Relaxed structures: amorphous SiO2/HfO2 with an oxide layer of 75% Ge and 25% Ga

Each slab has the added oxide between SiO2 below and HfO2 above. Learned potentials melted, quenched and relaxed it. DFT then relaxed only its middle, for up to 12 steps.

A slab (Ga2Ge6Hf24O111Si24), relaxed in r2SCAN:
167
Lattice="10.5 0 0 0 10.5 0 0 0 29" pbc="T T F"
O 7.008 1.477 5.297
O 7.602 4.289 5.33
O 7.91 9.407 5.383
O 3.692 1.853 5.497
O 3.615 4.779 5.598
O 8.846 6.849 5.556
O 2.352 7.379 5.673
O 5.194 10.15 5.701
O 0.074 8.82 5.906
Si 6.789 10.482 5.941
O 2.514 9.981 5.999
Si 7.038 2.917 6.067
Si 9.007 8.393 6.108
Si 7.943 5.652 6.202
Si 3.836 0.393 6.251
Si 3.943 3.288 6.252
Si 2.973 6.073 6.42
Si 1.629 8.667 6.394
O 6.534 6.389 6.515
O 5.534 3.272 6.608
O 8.116 2.613 7.233
O 1.665 5.462 7.171
O 4.109 6.675 7.426
O 2.869 3.189 7.481
O 8.678 5.124 7.566
O 6.96 10.434 7.562
O 8.649 8.45 7.707
O 0.127 3.354 7.785
Si 5.672 6.67 7.846
O 3.984 0.674 7.857
Si 1.584 4.051 7.949
O 1.655 8.47 8.02
Si 9.042 3.619 8.081
O 6.181 8.06 8.542
Si 7.398 9.168 8.482
O 5.913 5.393 8.814
O 5.593 2.712 9.116
Si 4.587 1.4 9.17
O 8.805 3.102 9.595
O 1.561 4.426 9.563
Si 1.768 8.22 9.623
Si 5.761 4.186 9.851
O 0.838 6.931 9.931
O 7.933 9.579 9.912
O 5.402 0.264 9.997
O 3.365 1.891 10.16
O 3.32 8.036 10.194
O 1.17 9.541 10.386
Si 0.757 5.438 10.575
O 7.039 4.443 10.781
O 4.485 4.202 10.861
O 9.7 5.041 10.898
Si 8.547 3.892 10.991
O 9.6 0.689 11.327
Si 3.899 2.794 11.405
Si 8.375 10.077 11.368
Si 5.477 0.28 11.62
Si 3.748 8.181 11.785
Ge 0.284 9.939 11.824
O 1.419 5.51 12.03
O 5.108 1.847 12.075
O 9.307 8.926 12.118
O 4.427 9.651 12.128
O 6.997 10.497 12.103
O 8.358 3.09 12.395
O 4.788 7.068 12.381
O 2.836 3.106 12.528
O 2.301 8.048 12.507
O 1.182 10.348 13.266
O 6.17 4.963 13.47
Si 5.731 6.536 13.632
Hf 1.332 6.7 13.598
O 7.056 7.531 13.639
O 0.639 3.41 13.68
Hf 6.93 3.18 13.843
Si 2.233 3.686 13.893
O 10.006 7.231 14.107
O 2.552 5.224 14.345
O 6.332 1.39 14.426
O 9.34 1.134 14.734
Ge 8.444 7.739 14.706
Ge 1.819 9.593 14.743
Ge 10.022 2.742 14.823
O 8.592 3.774 14.962
O 4.92 6.565 15.042
O 2.322 7.954 15.022
O 3.231 0.111 15.104
O 3.027 2.916 15.087
O 8.53 9.332 15.481
Ga 5.653 0.326 15.613
Si 9.557 0.011 15.928
O 0.598 9.992 15.935
O 6.255 3.608 16.028
O 8.053 6.625 15.986
Ge 3.055 1.548 16.1
O 0.496 2.71 16.214
Hf 3.362 6.256 16.23
O 5.676 9.218 16.251
O 1.38 6.085 16.525
Hf 7.721 4.844 16.572
O 4.69 1.492 16.843
O 9.282 0.731 17.43
O 2.117 1.313 17.516
O 3.901 4.639 17.53
O 9.256 4.244 17.749
O 3.802 7.634 17.664
Hf 5.441 3.212 17.903
Hf 0.168 5.866 18.01
O 9.753 7.621 18.028
Hf 0.269 2.41 18.185
Hf 5.602 8.761 18.161
O 6.724 4.82 18.345
O 1.229 4.084 18.45
O 6.565 10.421 18.555
O 7.002 7.615 18.827
O 6.958 2.466 19.056
Hf 8.137 0.711 19.261
O 1.713 9.497 19.273
Hf 2.744 0.651 19.378
Hf 2.922 4.497 19.387
O 1.551 6.27 19.427
Ge 8.641 7.705 19.395
Hf 2.758 7.84 19.413
O 4.091 2.69 19.527
Ga 8.089 4.058 19.488
O 9.344 2.487 19.749
O 4.284 9.418 19.714
O 1.355 1.893 19.778
O 9.162 5.935 19.837
O 4.077 6.058 19.899
O 9.065 9.425 19.852
O 2.96 0.729 21.463
O 8.21 0.712 21.463
O 2.96 4.223 21.456
O 8.21 4.213 21.457
O 2.959 7.731 21.46
O 8.21 7.715 21.461
O 0.239 0.722 21.659
O 5.489 0.72 21.656
O 0.239 4.22 21.658
O 5.489 4.22 21.652
O 0.237 7.724 21.66
O 5.489 7.723 21.654
Hf 4.374 2.47 21.942
Hf 9.625 2.469 21.944
Hf 4.377 5.971 21.938
Hf 9.627 5.969 21.943
Hf 4.372 9.472 21.945
Hf 9.623 9.472 21.947
Hf 1.71 0.725 23.05
Hf 6.958 0.715 23.047
Hf 1.714 4.222 23.045
Hf 6.962 4.215 23.042
Hf 1.712 7.725 23.047
Hf 6.96 7.715 23.045
O 3.007 2.478 23.418
O 8.254 2.463 23.415
O 3.01 5.975 23.411
O 8.259 5.959 23.416
O 3.005 9.476 23.42
O 8.254 9.46 23.421
O 0.564 2.474 23.475
O 5.813 2.468 23.47
O 0.569 5.974 23.47
O 5.816 5.968 23.466
O 0.562 9.477 23.476
O 5.812 9.468 23.473

A slab (Ga2Ge6Hf24O111Si24), relaxed in r2SCAN:
167
Lattice="10.5 0 0 0 10.5 0 0 0 29" pbc="T T F"
O 0.666 5.363 5.195
O 9.705 2.914 5.277
O 4.953 0.424 5.635
O 2.442 7.147 5.564
O 10.183 0.298 5.704
O 7.594 1.298 5.715
O 0.193 8.203 5.801
O 2.316 9.972 5.801
Si 10.303 4.247 6.01
O 4.221 5.457 6.043
Si 0.956 6.766 6.018
Si 9.18 1.547 6.053
O 5.508 2.968 6.17
Si 6.073 1.426 6.317
O 6.653 5.391 6.308
O 4.506 8.368 6.263
Si 0.749 9.684 6.267
Si 3.874 9.891 6.338
O 9.153 5.271 6.469
Si 3.725 6.947 6.5
Si 5.353 4.503 6.687
O 0.578 3.699 7.331
Si 7.882 5.614 7.314
O 0.909 6.389 7.617
O 9.308 1.839 7.652
O 6.154 0.969 7.883
O 0.769 9.697 7.9
O 3.804 10.355 7.902
O 7.91 7.113 7.964
O 3.369 6.848 8.097
O 5.13 4.514 8.309
Si 10.492 2.656 8.427
O 7.689 4.542 8.535
O 1.204 1.643 8.805
Si 2.011 6.292 8.803
Si 4.909 0.551 8.852
Si 0.92 0.102 9.226
Si 6.308 4.537 9.432
O 4.223 1.875 9.456
Si 7.718 7.067 9.594
O 9.911 3.425 9.704
O 2.053 4.918 9.668
O 5.384 10.112 10.029
O 6.542 5.997 10.057
O 1.944 7.425 10.053
O 2.096 10.024 10.132
O 10.115 0.149 10.211
O 9.162 6.719 10.287
O 7.094 8.334 10.353
O 5.973 3.426 10.575
Si 4.628 2.509 10.879
Si 2.29 8.683 11.028
Si 2.239 4.505 11.248
Si 9.809 3.517 11.31
O 3.417 3.42 11.374
Si 4.964 10.147 11.59
O 3.712 9.117 11.729
Si 9.904 0.577 11.763
O 0.832 3.836 11.84
O 8.807 4.688 11.812
O 4.827 1.252 11.925
O 9.331 2.088 11.865
Si 9.116 6.324 11.884
Si 6.63 7.981 11.894
O 5.41 6.989 12.23
O 1.3 8.606 12.326
O 2.455 5.631 12.358
O 8.845 10.009 12.366
O 7.966 7.278 12.513
O 6.164 9.465 12.453
O 0.758 0.534 12.699
O 10.384 6.488 12.821
Si 1.106 9.667 13.54
Ga 5.235 6.243 13.829
Hf 1.164 5.444 13.894
O 4.324 4.738 14.087
Ge 8.43 9.955 14.064
O 7.712 1.044 14.242
O 6.986 5.937 14.55
O 10.208 9.552 14.551
O 9.89 4.548 14.684
O 2.244 9.494 14.678
O 7.579 8.766 14.919
O 4.807 2.142 14.971
Ge 8.238 4.79 15.134
O 1.987 6.699 15.1
O 4.905 7.49 15.229
Ge 6.543 1.825 15.291
O 2.163 3.755 15.281
O 7.172 3.441 15.361
Ge 4.032 3.667 15.38
O 0.984 1.253 15.653
Hf 3.056 8.091 16.018
Hf 6.832 7.362 16.134
Ga 0.429 10.136 16.255
Ge 1.139 2.755 16.431
O 8.284 5.805 16.618
O 6.403 0.834 16.677
O 4.454 4.209 17.028
O 1.289 8.74 17.109
O 9.475 10.341 17.322
O 10.276 3.284 17.421
O 4.302 9.067 17.629
O 5.754 6.73 17.719
O 7.423 8.67 17.7
O 2.222 2.813 17.819
O 2.89 6.846 17.756
O 7.642 3.585 18.04
Hf 5.997 10.045 18.071
Hf 9.35 4.998 18.337
Hf 2.845 4.712 18.41
Hf 6.076 4.845 18.44
O 0.957 5.458 18.433
O 9.639 7.053 18.623
Hf 1.113 7.521 18.705
Ge 9.985 -0.001 18.962
O 1.122 0.619 19.021
O 7.63 5.833 19.332
Hf 4.271 7.612 19.303
O 4.337 5.59 19.432
O 6.393 0.822 19.461
Hf 0.757 2.551 19.534
Hf 7.908 7.771 19.51
Hf 7.532 2.351 19.645
O 9.342 1.427 19.693
O 2.494 8.374 19.883
O 5.984 8.651 19.87
O 9.609 3.856 19.994
O 9.469 9.142 19.957
O 6.041 3.679 20.052
O 2.314 3.76 20.068
O 0.742 2.428 21.693
O 4.245 2.426 21.688
O 7.743 2.43 21.688
O 0.75 7.679 21.675
O 4.245 7.677 21.686
O 7.744 7.679 21.679
O 0.75 4.954 21.877
O 4.247 4.953 21.878
O 7.748 4.957 21.876
O 0.748 10.209 21.872
O 4.249 10.205 21.885
O 7.746 10.207 21.879
Hf 2.498 3.838 22.172
Hf 5.998 3.84 22.167
Hf 9.496 3.842 22.173
Hf 2.497 9.091 22.164
Hf 5.998 9.091 22.169
Hf 9.497 9.094 22.158
Hf 0.747 1.173 23.273
Hf 4.248 1.177 23.274
Hf 7.747 1.178 23.272
Hf 0.75 6.431 23.261
Hf 4.249 6.424 23.269
Hf 7.749 6.429 23.264
O 2.497 2.47 23.648
O 5.995 2.471 23.643
O 9.491 2.474 23.65
O 2.492 7.722 23.639
O 6.001 7.72 23.641
O 9.499 7.725 23.629
O 2.494 0.028 23.692
O 6 0.028 23.7
O 9.499 0.03 23.689
O 2.5 5.28 23.694
O 5.998 5.278 23.692
O 9.499 5.285 23.691

A slab (Ga2Ge6Hf24O111Si24), relaxed in r2SCAN:
167
Lattice="10.5 0 0 0 10.5 0 0 0 29" pbc="T T F"
O 9.567 7.525 5.115
O 6.724 8.22 5.093
O 1.742 6.793 5.571
O 4.538 7.1 5.614
Si 8.147 7.855 5.883
Si 5.357 8.448 6.032
Si 0.199 6.823 6.093
O 7.968 3.675 6.263
O 10.166 5.298 6.343
Si 3.17 6.574 6.343
O 4.016 9.436 6.374
O 5.403 3.307 6.543
O 6.979 1.038 6.556
O 3.407 5.007 6.594
O 7.877 6.436 6.727
O 8.493 9.266 6.665
Si 6.842 2.643 6.891
Si 8.683 5.002 6.949
O 6.141 8.973 7.389
Si 7.304 10.127 7.376
Si 4.506 4.257 7.51
O 0.11 7.643 7.495
O 3.148 7.397 7.747
Si 3.329 9.028 7.822
O 1.824 9.548 8.072
O 5.345 5.358 8.423
O 6.963 2.756 8.501
O 3.683 3.305 8.521
O 8.854 4.557 8.522
Si 0.592 8.653 8.659
O 7.638 0.006 8.903
O 9.391 1.949 9.149
O 4.172 9.455 9.138
O 10.077 9.801 9.142
Si 8.329 3.175 9.271
Si 9.039 0.41 9.6
O 2.287 5.393 9.79
O 0.847 7.664 9.899
Si 3.3 4.108 9.969
Si 5.622 5.822 9.956
O 5.467 7.418 10.155
O 7.093 5.528 10.547
Si 4.407 8.594 10.506
O 4.587 4.818 10.709
Si 1.899 6.724 10.668
O 7.966 3.044 10.833
O 2.725 3.057 11.029
O 3.12 7.738 11.015
O 8.848 0.227 11.175
O 4.864 9.655 11.641
O 5.863 1.671 11.863
O 9.225 5.258 12.126
Si 7.605 5.404 12.087
O 1.217 6.216 12.052
Si 7.165 2.601 12.171
Si 4.923 0.512 12.548
Si 2.944 2.726 12.601
O 3.459 1.188 12.687
Si 8.69 0.213 12.763
O 6.898 4.092 12.781
O 7.219 6.811 12.826
Si 10.331 6.185 12.873
O 9.684 7.696 12.958
O 8.057 1.653 13.146
O 1.455 2.758 13.251
O 3.997 3.712 13.344
O 7.804 9.435 13.252
O 10.136 0.08 13.45
Si 8.18 7.891 13.569
O 1.81 9.072 13.585
O 3.814 6.462 13.713
O 5.456 0.125 14.021
Ge 4.506 5.032 14.39
O 0.031 5.789 14.42
Ga 2.911 7.868 14.367
Si 0.733 9.918 14.394
Ge 1.014 2.519 14.909
O 9.82 2.862 15.022
O 6.144 5.434 14.974
O 8.261 7.561 15.175
O 1.231 0.726 15.322
O 3.809 8.974 15.611
O 0.159 9.104 15.727
Ge 5.014 10.279 15.676
O 2.013 7.176 15.857
O 7.173 2.997 15.978
O 2.056 3.295 15.977
O 4.34 4.26 16.027
Hf 10.442 6.955 16.022
O 4.311 1.181 16.398
Ge 8.843 2.826 16.466
Ge 6.159 4.383 16.503
O 6.324 9.476 16.526
Hf 7.03 7.617 16.889
Ga 3.244 7.773 17.127
Hf 3.493 2.754 17.287
O 0.501 5.679 17.322
Hf 0.728 10.423 17.328
O 9.437 1.446 17.407
O 4.953 7.165 17.401
O 9.018 4.162 17.55
O 6.824 5.663 17.552
O 9.047 7.423 17.669
O 1.858 1.421 17.927
O 5.438 3.541 17.999
O 2.188 9.178 17.999
O 9.636 9.835 18.454
O 2.227 3.908 18.668
Ge 1.459 5.44 18.716
O 2.581 6.763 18.741
O 5.917 0.885 18.86
O 6.967 8.037 18.992
Hf 5.58 6.28 19.338
Hf 9.184 1.13 19.517
O 3.778 2.27 19.489
Hf 9.022 4.325 19.456
Hf 9.15 8.256 19.51
Hf 5.695 2.606 19.739
O 7.807 2.675 19.721
O 10.385 2.81 19.706
Hf 5.75 9.626 19.657
Hf 1.813 2.131 19.808
O 4.492 7.942 19.838
Hf 2.48 8.501 19.946
O 0.278 5.365 20.047
O 7.437 5.416 20.137
O 0.503 8.124 20.052
O 0.617 0.418 20.151
O 4.369 5.055 20.183
O 3.827 10.214 20.231
O 7.747 10.178 20.218
O 2.263 1.451 21.771
O 5.775 1.452 21.768
O 9.268 1.458 21.768
O 2.271 6.7 21.763
O 5.766 6.703 21.766
O 9.267 6.705 21.763
O 2.269 4.171 21.959
O 5.768 4.173 21.956
O 9.268 4.178 21.963
O 2.266 9.423 21.961
O 5.767 9.425 21.965
O 9.267 9.428 21.959
Hf 0.519 5.29 22.246
Hf 4.018 5.289 22.247
Hf 7.517 5.292 22.246
Hf 0.517 0.043 22.252
Hf 4.017 0.037 22.251
Hf 7.517 0.043 22.253
Hf 2.266 7.951 23.349
Hf 9.266 7.955 23.348
Hf 2.267 2.704 23.354
Hf 5.769 2.706 23.35
Hf 9.267 2.705 23.355
Hf 5.766 7.952 23.352
O 0.515 1.41 23.729
O 4.019 1.409 23.721
O 7.521 1.411 23.728
O 0.519 6.659 23.718
O 4.017 6.656 23.721
O 7.516 6.66 23.72
O 0.518 3.853 23.778
O 4.018 3.851 23.776
O 7.515 3.854 23.775
O 0.515 9.1 23.776
O 4.014 9.099 23.78
O 7.517 9.101 23.778

A slab (Ga2Ge6Hf24O111Si24), relaxed in r2SCAN:
167
Lattice="10.5 0 0 0 10.5 0 0 0 29" pbc="T T F"
O 8.241 4.316 5.204
O 5.349 4.508 5.337
O 0.232 5.026 5.324
O 10.277 2.437 5.726
O 2.716 5.594 5.737
O 0.695 7.567 5.794
Si 9.689 3.949 5.91
Si 6.854 4.629 6.019
O 0.072 10.287 5.972
Si 1.188 6.043 6.141
O 8.18 1.117 6.166
O 2.595 9.152 6.153
Si 3.985 4.705 6.263
O 5.634 1.477 6.386
Si 9.772 1.103 6.524
O 3.477 3.138 6.501
O 6.851 6.189 6.529
Si 0.996 9.025 6.461
O 5.046 8.304 6.965
Si 7.044 1.832 7.081
Si 4.295 1.884 7.198
O 6.988 3.467 7.17
Si 3.743 9.258 7.302
O 3.729 0.395 7.516
O 9.613 4.097 7.537
O 4.532 5.652 7.513
Si 5.669 6.847 7.468
O 0.929 5.877 7.752
O 0.747 9.041 8.071
O 9.845 1.242 8.176
O 7.288 1.22 8.577
O 4.702 2.615 8.583
Si 10.188 5.199 8.575
O 3.22 8.6 8.695
O 8.946 6.193 8.86
O 6.398 7.083 8.893
Si 1.758 9.001 9.347
Si 8.72 1.388 9.371
Si 7.776 6.918 9.696
O 0.332 4.462 9.864
O 8.769 2.903 9.96
Si 4.801 3.286 10.06
O 5.044 4.887 10.074
O 8.532 8.311 10.059
O 2.219 10.245 10.274
O 0.787 8.197 10.383
O 9.085 0.508 10.732
Si 10.041 3.424 10.81
O 6.027 2.683 11.021
O 3.462 3.025 10.984
O 7.204 6.147 11
Si 9.818 8.024 11.022
O 0.439 2.171 11.296
Si 5.63 5.825 11.306
O 9.799 6.448 11.346
O 4.752 7.072 11.726
Si 2.231 10.069 11.91
Si 10.119 0.915 11.983
O 9.518 4.076 12.191
O 0.701 10.311 12.341
O 3.058 0.854 12.438
Si 3.214 2.43 12.468
Si 6.032 3.261 12.541
O 2.706 8.709 12.539
O 9.396 8.666 12.452
O 5.718 4.811 12.584
Si 10.039 5.525 12.629
O 1.103 5.624 12.94
Ga 3.768 7.427 13.234
O 4.722 2.493 13.264
O 9.498 1.317 13.428
O 2.26 3.24 13.464
O 7.17 2.915 13.597
O 6.999 7.647 13.712
Ge 8.725 7.726 13.746
O 6.278 10.373 13.766
O 9.187 6.062 13.893
Ge 2.119 4.878 14.138
O 3.513 5.851 14.131
Ga 5.189 1.107 14.467
Ge 6.065 8.842 14.544
O 4.464 8.316 14.774
O 3.617 0.549 15.093
Ge 9.749 1.593 15.15
O 9.36 8.576 15.115
Ge 7.26 3.288 15.328
O 8.969 3.132 15.505
O 1.331 4.804 15.684
O 6.158 1.924 15.863
O 8.629 0.484 15.965
O 0.691 1.512 16.086
O 6.662 4.66 16.16
O 6.909 9.003 16.175
Si 8.53 9.405 16.204
Ge 3.254 10.079 16.441
O 2.046 8.849 16.557
Hf 0.802 4.974 17.54
O 9.085 8.923 17.625
O 4.706 9.921 17.612
O 2.766 0.811 17.663
O 10.088 6.591 17.755
Hf 5.989 1.528 17.91
O 10.112 3.344 17.911
O 7.332 6.807 17.87
O 4.901 3.313 17.956
Hf 6.09 5.126 18.027
O 4.893 6.834 17.962
Hf 0.921 1.7 18.143
Hf 0.813 8.286 18.057
O 7.435 2.696 18.302
O 2.077 3.588 18.336
Hf 6.292 8.501 18.305
O 2.019 6.409 18.363
O 0.356 10.301 18.447
O 7.174 0.003 18.543
Hf 8.748 6.713 19.364
Hf 3.58 6.938 19.444
O 2.367 8.676 19.388
Hf 8.994 10.063 19.42
Hf 3.598 3.144 19.465
Hf 8.871 3.411 19.476
O 7.489 4.986 19.521
Hf 3.41 10.381 19.467
O 4.905 1.427 19.778
O 9.779 1.546 19.849
O 7.627 8.41 19.822
O 2.255 1.515 19.893
O 4.526 5.036 19.861
O 10.08 5.052 19.93
O 10.164 8.325 19.91
O 4.872 8.598 19.904
O 3.666 3.257 21.571
O 8.915 3.25 21.571
O 3.664 6.752 21.57
O 8.914 6.754 21.57
O 3.663 10.251 21.569
O 8.914 10.253 21.572
O 0.945 3.252 21.767
O 6.193 3.252 21.768
O 0.943 6.748 21.767
O 6.193 6.754 21.766
O 0.941 10.251 21.767
O 6.194 10.253 21.767
Hf 5.082 1.501 22.051
Hf 10.33 1.502 22.053
Hf 5.079 5.003 22.054
Hf 10.33 4.999 22.054
Hf 5.079 8.503 22.053
Hf 10.329 8.499 22.053
Hf 2.417 3.251 23.157
Hf 7.667 3.251 23.157
Hf 2.417 6.749 23.157
Hf 7.665 6.752 23.156
Hf 2.416 10.25 23.154
Hf 7.668 10.252 23.158
O 3.714 1.503 23.522
O 8.964 1.505 23.529
O 3.713 5.005 23.529
O 8.961 5.003 23.526
O 3.714 8.502 23.527
O 8.965 8.502 23.529
O 1.272 1.502 23.58
O 6.521 1.501 23.582
O 1.27 5 23.583
O 6.52 5.003 23.581
O 1.273 8.5 23.577
O 6.522 8.504 23.58

A slab (Ga2Ge6Hf24O111Si24), relaxed in r2SCAN:
167
Lattice="10.5 0 0 0 10.5 0 0 0 29" pbc="T T F"
O 6.974 1.133 5.202
O 1.548 0.157 5.426
O 4.211 0.313 5.383
O 9.504 0.503 5.392
O 8.792 3.213 5.392
Si 8.408 1.641 5.791
O 10.424 8.464 5.92
O 9.564 5.928 6.04
Si 5.689 0.572 6.053
Si 2.854 0.858 6.098
Si 0.152 10.073 6.086
O 3.076 2.492 6.173
Si 8.686 4.574 6.337
O 7.142 5.053 6.319
O 6.045 9.573 6.547
Si 9.586 7.378 6.817
O 4.683 4.481 6.936
O 8.088 7.968 6.916
O 5.433 1.809 7.089
Si 4.251 2.934 7.235
O 8.391 1.663 7.426
Si 5.97 5.375 7.383
O 5.741 6.997 7.462
Si 6.633 8.383 7.46
O 2.651 0.529 7.709
O 0.215 10.229 7.721
O 0.504 2.255 7.764
O 9.149 4.119 7.831
Si 9.465 2.589 8.227
Si 1.196 0.878 8.342
O 10.138 7.206 8.351
O 3.826 2.789 8.775
O 6.43 4.784 8.818
O 6.766 9.087 8.902
O 2.063 7.853 9.16
O 2.797 5.205 9.39
Si 0.474 7.711 9.594
O 9.322 2.342 9.863
O 1.383 0.798 9.954
Si 3.425 3.823 9.964
Si 2.384 6.57 10.154
Si 6.076 5.071 10.338
O 10.261 8.948 10.29
O 5.892 6.652 10.423
Si 6.58 9.544 10.418
O 6.557 0.657 10.727
O 0.819 6.493 10.661
O 4.747 4.266 10.772
O 2.401 3.117 10.989
O 5.152 9.006 10.969
O 4.099 1.071 11.236
Ge 2.39 1.389 11.259
O 7.206 4.538 11.326
O 3.432 6.992 11.28
O 7.788 8.881 11.254
Si 4.959 7.48 11.446
Si 9.379 1.954 11.453
Si 9.318 9.282 11.547
O 9.401 0.374 11.723
Si 5.542 1.104 11.933
O 0.169 2.562 12.25
O 8.229 2.544 12.438
Si 7.048 3.616 12.637
O 1.945 0.486 12.702
O 5.755 2.599 12.659
O 9.813 8.402 12.796
O 5.465 7.191 12.921
O 5.808 0.156 13.229
O 1.173 4.513 13.675
Ge 0.182 3.125 13.928
O 7.019 4.63 13.89
O 2.745 6.845 14.07
O 7.981 7.042 14.177
Si 9.421 7.79 14.235
Ge 2.175 0.825 14.4
Ga 4.471 7.191 14.374
Ge 1.537 5.836 14.741
O 3.712 1.514 14.826
O 0.03 6.746 14.817
Hf 5.609 1.112 14.934
O 0.962 1.934 14.935
O 9.274 3.463 14.92
Si 7.229 5.843 14.944
O 4.417 8.78 15.281
O 9.397 9.009 15.291
O 6.79 2.604 15.515
O 5.671 6.217 15.528
O 1.862 9.942 15.459
Si 8.338 2.68 16.015
O 8.811 1.133 16.236
O 2.16 5.205 16.24
Ge 3.089 8.892 16.349
O 7.932 5.596 16.377
Ga 0.191 8.826 16.481
O 5.655 0.173 16.647
O 1.745 7.824 16.782
O 8.527 3.237 17.574
Hf 5.599 6.27 17.628
O 3.94 7.474 17.829
O 3.272 9.901 17.792
O 9.966 7.749 17.89
O 0.316 10.177 17.865
Hf 2.161 5.996 18.04
O 7.107 7.604 17.988
O 0.183 5.268 18.095
Ge 5.428 0.849 18.215
Hf 9.159 1.112 18.163
O 3.908 1.842 18.247
O 0.441 2.198 18.153
Hf 8.789 6.054 18.219
O 4.07 4.967 18.264
Hf 1.967 0.874 18.51
O 7.019 1.509 18.54
O 6.729 5.072 18.709
O 5.397 10.017 19.4
O 8.765 9.958 19.383
Hf 7.369 3.365 19.511
Hf 0.19 3.738 19.514
Hf 3.646 8.683 19.526
Hf 0.053 8.782 19.519
Hf 3.686 3.472 19.583
Hf 7.14 8.725 19.607
O 2.007 4.689 19.666
O 8.95 4.743 19.819
O 1.913 7.467 19.763
O 1.884 10 19.914
O 9.081 2.211 20.02
O 5.377 7.539 20.05
O 2.065 2.214 20.056
O 5.477 2.712 20.108
O 8.863 7.466 20.057
O 0.202 3.423 21.686
O 3.695 3.423 21.683
O 7.206 3.421 21.686
O 0.201 8.671 21.679
O 3.698 8.671 21.678
O 7.206 8.671 21.68
O 0.199 0.895 21.881
O 3.697 0.894 21.878
O 7.203 0.893 21.875
O 0.198 6.142 21.879
O 3.701 6.143 21.879
O 7.199 6.141 21.875
Hf 1.948 2.01 22.17
Hf 5.449 2.008 22.162
Hf 8.951 2.012 22.168
Hf 1.948 7.257 22.16
Hf 5.45 7.258 22.163
Hf 8.95 7.259 22.161
Hf 0.198 4.672 23.272
Hf 3.698 4.671 23.27
Hf 7.199 4.674 23.269
Hf 0.199 9.919 23.266
Hf 3.698 9.919 23.265
Hf 7.201 9.922 23.265
O 1.951 3.375 23.646
O 5.446 3.376 23.634
O 8.954 3.377 23.645
O 1.952 8.622 23.635
O 5.45 8.626 23.634
O 8.952 8.626 23.636
O 1.948 0.565 23.696
O 5.45 0.567 23.688
O 8.949 0.569 23.695
O 1.948 5.819 23.693
O 5.451 5.819 23.696
O 8.945 5.82 23.693
